Relaxed structures from a DFT study of the etch step (*Ge)Ge(OH)3 + H2O(g) → *GeH + Ge(OH)4(g) (H2O breaking the last Ge-Ge back bond; once the site has reacted with 2 H2O) on Si0.5Ge0.5(100)-(2×1), with one H on each dimer atom

They can include metastable forms and reference structures, such as a clean host or a free molecule. Learned potentials proposed many of the starting structures, and made any amorphous part.

A slab (Ge28H30O4Si28), relaxed in r2SCAN+rVV10 with the first 32 atoms held:
90
Lattice="11.0667 0 0 0 11.0667 0 0 0 27.5" pbc="T T F"
H 3.598 0.842 6.015
H 9.121 0.841 6.005
H 4.704 1.916 6.021
H 10.257 1.954 6.036
H 0.807 3.582 6.037
H 6.372 3.599 6.017
H 1.93 4.685 6.029
H 7.483 4.721 6.046
H 9.133 6.326 6.044
H 3.584 6.371 6
H 4.724 7.489 6.036
H 10.237 7.505 6.044
H 0.831 9.102 6.049
H 6.342 9.119 6.042
H 1.928 10.234 6.017
H 7.467 10.225 6.018
Ge 2.767 0 6.959
Ge 8.3 0 6.959
Si 0 2.767 6.959
Ge 5.533 2.767 6.959
Ge 2.767 5.533 6.959
Si 8.3 5.533 6.959
Si 0 8.3 6.959
Si 5.533 8.3 6.959
Si 1.383 1.383 8.343
Ge 6.917 1.383 8.343
Si 4.15 4.15 8.343
Ge 9.683 4.15 8.343
Si 1.383 6.917 8.343
Si 6.917 6.917 8.343
Ge 4.15 9.683 8.343
Ge 9.683 9.683 8.343
Si 5.544 0.002 9.719
Si 2.753 2.795 9.693
Si 0.042 5.514 9.702
Ge 5.527 5.53 9.722
Ge 2.752 8.278 9.74
Si 8.261 8.298 9.669
Ge 11.057 0.047 9.755
Ge 8.332 2.737 9.788
Ge 9.662 6.918 10.985
Si 1.398 9.715 11.045
Ge 4.183 1.424 11.068
Si 1.358 4.109 11.111
Si 6.95 4.177 11.06
Ge 6.9 9.656 11.118
Si 9.702 1.384 11.232
Ge 4.151 6.91 11.22
Si 2.76 0.007 12.351
Si 8.257 5.578 12.351
Ge 11.055 8.337 12.357
Ge 5.628 2.849 12.497
Si 0.032 2.755 12.565
Ge 2.709 5.459 12.591
Si 5.534 8.329 12.596
Ge 8.336 10.992 12.603
Si 1.444 1.287 13.828
Ge 9.648 4.272 13.779
Si 6.961 6.888 13.824
Si 4.031 9.732 13.801
Ge 1.264 6.953 13.896
Si 9.779 9.593 13.925
Ge 6.829 1.284 13.966
Ge 4.195 4.109 13.995
H 8.561 3.521 14.556
Si 4.911 0.388 15.088
Si 10.503 6.043 15.116
Ge 8.785 7.78 15.126
Ge 2.246 8.821 15.096
Si 0.525 10.561 15.062
Ge 3.241 2.17 15.155
Si 5.597 5.594 15.237
H 4.736 6.534 16.013
Ge 8.025 1.622 16.06
O 9.735 2.189 16.216
H 6.432 4.819 16.193
H 10.889 5.641 16.503
H 2.664 8.496 16.538
H 0.239 10.923 16.484
H 5.257 11.04 16.479
H 2.817 2.479 16.598
H 8.373 8.121 16.564
O 8.258 11.008 16.646
H 10.215 1.476 16.662
O 7.03 2.479 17.235
H 7.558 10.761 17.259
H 9.586 3.667 17.461
H 7.568 3.152 17.701
H 9.199 5.064 17.985
O 9.061 4.126 18.14

A slab (Ge28H30O4Si28), relaxed in r2SCAN+rVV10 with the first 32 atoms held:
90
Lattice="11.0667 0 0 0 11.0667 0 0 0 27.5" pbc="T T F"
H 3.598 0.842 6.015
H 9.121 0.841 6.005
H 4.704 1.916 6.021
H 10.257 1.954 6.036
H 0.807 3.582 6.037
H 6.372 3.599 6.017
H 1.93 4.685 6.029
H 7.483 4.721 6.046
H 9.133 6.326 6.044
H 3.584 6.371 6
H 4.724 7.489 6.036
H 10.237 7.505 6.044
H 0.831 9.102 6.049
H 6.342 9.119 6.042
H 1.928 10.234 6.017
H 7.467 10.225 6.018
Ge 2.767 0 6.959
Ge 8.3 0 6.959
Si 0 2.767 6.959
Ge 5.533 2.767 6.959
Ge 2.767 5.533 6.959
Si 8.3 5.533 6.959
Si 0 8.3 6.959
Si 5.533 8.3 6.959
Si 1.383 1.383 8.343
Ge 6.917 1.383 8.343
Si 4.15 4.15 8.343
Ge 9.683 4.15 8.343
Si 1.383 6.917 8.343
Si 6.917 6.917 8.343
Ge 4.15 9.683 8.343
Ge 9.683 9.683 8.343
Si 5.546 0.003 9.722
Si 2.763 2.792 9.672
Si 0.038 5.518 9.699
Ge 5.528 5.525 9.723
Ge 2.753 8.275 9.74
Si 8.257 8.308 9.687
Ge 11.051 0.046 9.756
Ge 8.331 2.736 9.791
Ge 9.639 6.895 11
Si 1.385 9.704 11.038
Ge 4.163 1.412 11.055
Si 1.394 4.122 11.071
Si 6.934 4.157 11.067
Si 9.716 1.403 11.238
Ge 4.158 6.908 11.218
Ge 6.912 9.697 11.153
Ge 11.048 8.318 12.349
Si 2.748 11.059 12.34
Si 8.246 5.53 12.379
Si 0.103 2.767 12.509
Ge 5.583 2.835 12.491
Ge 2.703 5.463 12.588
Si 5.547 8.323 12.588
Ge 8.344 11.062 12.669
Ge 9.727 4.237 13.739
Si 1.447 1.282 13.821
Si 6.95 6.868 13.834
Si 4.027 9.713 13.769
Ge 1.249 6.943 13.905
Si 9.78 9.585 13.913
Ge 6.78 1.354 14.035
Ge 4.168 4.096 14.003
H 8.826 3.234 14.451
Si 4.891 0.335 15.099
Si 10.497 6.014 15.131
Ge 8.784 7.762 15.117
Ge 2.245 8.819 15.08
Si 0.523 10.555 15.051
Ge 3.241 2.135 15.165
Si 5.478 5.675 15.232
H 4.529 6.681 15.797
Ge 7.542 2.232 16.219
H 6.199 5.044 16.362
O 10.866 2.673 16.524
H 10.855 5.627 16.524
H 8.373 8.146 16.549
H 2.668 8.507 16.524
H 0.219 10.906 16.469
H 5.233 10.902 16.458
H 8.516 0.111 16.597
H 2.814 2.448 16.61
H 10.382 1.857 16.751
H 9.269 3.617 16.8
O 8.299 3.716 16.813
O 8.692 1.01 16.896
H 0.624 2.645 17.019
O 6.023 2.283 17.155
H 6.141 2.902 17.886

A slab (Ge28H30O4Si28), relaxed in r2SCAN+rVV10 with the first 32 atoms held:
90
Lattice="11.0667 0 0 0 11.0667 0 0 0 27.5" pbc="T T F"
H 3.598 0.842 6.015
H 9.121 0.841 6.005
H 4.704 1.916 6.021
H 10.257 1.954 6.036
H 0.807 3.582 6.037
H 6.372 3.599 6.017
H 1.93 4.685 6.029
H 7.483 4.721 6.046
H 9.133 6.326 6.044
H 3.584 6.371 6
H 4.724 7.489 6.036
H 10.237 7.505 6.044
H 0.831 9.102 6.049
H 6.342 9.119 6.042
H 1.928 10.234 6.017
H 7.467 10.225 6.018
Ge 2.767 0 6.959
Ge 8.3 0 6.959
Si 0 2.767 6.959
Ge 5.533 2.767 6.959
Ge 2.767 5.533 6.959
Si 8.3 5.533 6.959
Si 0 8.3 6.959
Si 5.533 8.3 6.959
Si 1.383 1.383 8.343
Ge 6.917 1.383 8.343
Si 4.15 4.15 8.343
Ge 9.683 4.15 8.343
Si 1.383 6.917 8.343
Si 6.917 6.917 8.343
Ge 4.15 9.683 8.343
Ge 9.683 9.683 8.343
Si 2.76 2.793 9.689
Si 0.043 5.515 9.702
Ge 5.524 5.531 9.72
Ge 2.75 8.279 9.741
Si 8.259 8.303 9.673
Si 5.546 11.065 9.722
Ge 11.056 0.045 9.755
Ge 8.333 2.735 9.788
Ge 9.665 6.923 10.985
Si 1.391 9.709 11.046
Ge 4.182 1.418 11.068
Si 1.373 4.114 11.1
Si 6.942 4.172 11.054
Ge 6.903 9.663 11.134
Si 9.7 1.38 11.232
Ge 4.151 6.912 11.219
Si 2.752 0.004 12.348
Si 8.243 5.584 12.336
Ge 11.047 8.342 12.371
Si 0.054 2.751 12.535
Ge 5.622 2.848 12.498
Ge 2.705 5.471 12.595
Si 5.529 8.326 12.602
Ge 8.335 11.003 12.629
Ge 9.671 4.281 13.716
Si 1.436 1.279 13.826
Si 6.962 6.885 13.83
Si 4.018 9.729 13.796
Ge 1.26 6.959 13.911
Si 9.775 9.595 13.948
Ge 6.822 1.303 13.994
Ge 4.182 4.105 13.99
H 8.633 3.455 14.492
Si 4.898 0.382 15.084
Ge 3.231 2.164 15.15
Si 10.492 6.032 15.113
Ge 8.783 7.774 15.136
Ge 2.231 8.841 15.107
Si 0.502 10.583 15.098
Si 5.657 5.516 15.227
H 6.562 4.654 16.044
Ge 7.984 1.52 16.141
H 9.666 3.125 16.174
H 4.892 6.381 16.171
H 10.834 5.572 16.493
H 2.676 8.504 16.539
O 8.262 10.87 16.461
H 0.214 10.977 16.501
H 5.232 11.016 16.47
O 9.548 2.254 16.567
H 2.811 2.482 16.592
H 8.367 8.083 16.576
H 7.807 10.595 17.284
O 6.85 2.079 17.437
H 7.259 2.799 17.929
H 6.568 0.557 18.527
H 5.927 10.253 18.818
O 6.772 10.709 18.793

A slab (Ge28H30O4Si28), relaxed in r2SCAN+rVV10 with the first 32 atoms held:
90
Lattice="11.0667 0 0 0 11.0667 0 0 0 27.5" pbc="T T F"
H 3.598 0.842 6.015
H 9.121 0.841 6.005
H 4.704 1.916 6.021
H 10.257 1.954 6.036
H 0.807 3.582 6.037
H 6.372 3.599 6.017
H 1.93 4.685 6.029
H 7.483 4.721 6.046
H 9.133 6.326 6.044
H 3.584 6.371 6
H 4.724 7.489 6.036
H 10.237 7.505 6.044
H 0.831 9.102 6.049
H 6.342 9.119 6.042
H 1.928 10.234 6.017
H 7.467 10.225 6.018
Ge 2.767 0 6.959
Ge 8.3 0 6.959
Si 0 2.767 6.959
Ge 5.533 2.767 6.959
Ge 2.767 5.533 6.959
Si 8.3 5.533 6.959
Si 0 8.3 6.959
Si 5.533 8.3 6.959
Si 1.383 1.383 8.343
Ge 6.917 1.383 8.343
Si 4.15 4.15 8.343
Ge 9.683 4.15 8.343
Si 1.383 6.917 8.343
Si 6.917 6.917 8.343
Ge 4.15 9.683 8.343
Ge 9.683 9.683 8.343
Si 2.764 2.792 9.669
Si 0.034 5.521 9.7
Ge 5.528 5.528 9.722
Ge 2.751 8.277 9.74
Si 8.258 8.305 9.69
Si 5.549 11.065 9.723
Ge 11.051 0.046 9.756
Ge 8.332 2.734 9.79
Ge 9.641 6.898 11.011
Si 1.378 9.699 11.041
Ge 4.162 1.411 11.05
Si 1.394 4.124 11.062
Si 6.934 4.159 11.063
Si 9.71 1.394 11.239
Ge 4.161 6.915 11.218
Ge 6.919 9.695 11.158
Si 2.753 11.052 12.334
Si 8.244 5.526 12.386
Ge 11.03 8.336 12.369
Si 0.105 2.764 12.493
Ge 5.578 2.84 12.479
Ge 2.692 5.478 12.577
Si 5.556 8.321 12.595
Ge 8.34 11.059 12.682
Ge 9.736 4.23 13.733
Si 1.439 1.27 13.802
Si 4.025 9.709 13.774
Si 6.957 6.864 13.85
Ge 1.246 6.953 13.903
Ge 6.777 1.371 14.024
Ge 4.158 4.109 13.976
Si 9.773 9.598 13.954
H 8.854 3.195 14.431
Si 4.88 0.362 15.071
Ge 3.221 2.158 15.138
Si 10.501 6.008 15.131
Ge 8.787 7.759 15.143
Ge 2.24 8.828 15.085
Si 0.52 10.569 15.079
Si 5.467 5.666 15.228
H 4.526 6.668 15.81
Ge 7.695 2.161 16.171
H 6.155 4.992 16.356
H 5.202 10.948 16.45
O 8.919 0.919 16.469
H 10.885 5.601 16.513
H 2.677 8.503 16.522
H 0.297 10.945 16.499
H 2.787 2.475 16.583
H 8.373 8.111 16.578
O 8.415 3.738 16.679
H 9.706 1.322 16.89
H 0.651 2.84 16.955
H 10.251 3.32 17.137
O 6.432 2.172 17.437
O 10.891 2.636 17.402
H 7.929 4.003 17.471
H 6.04 1.307 17.591
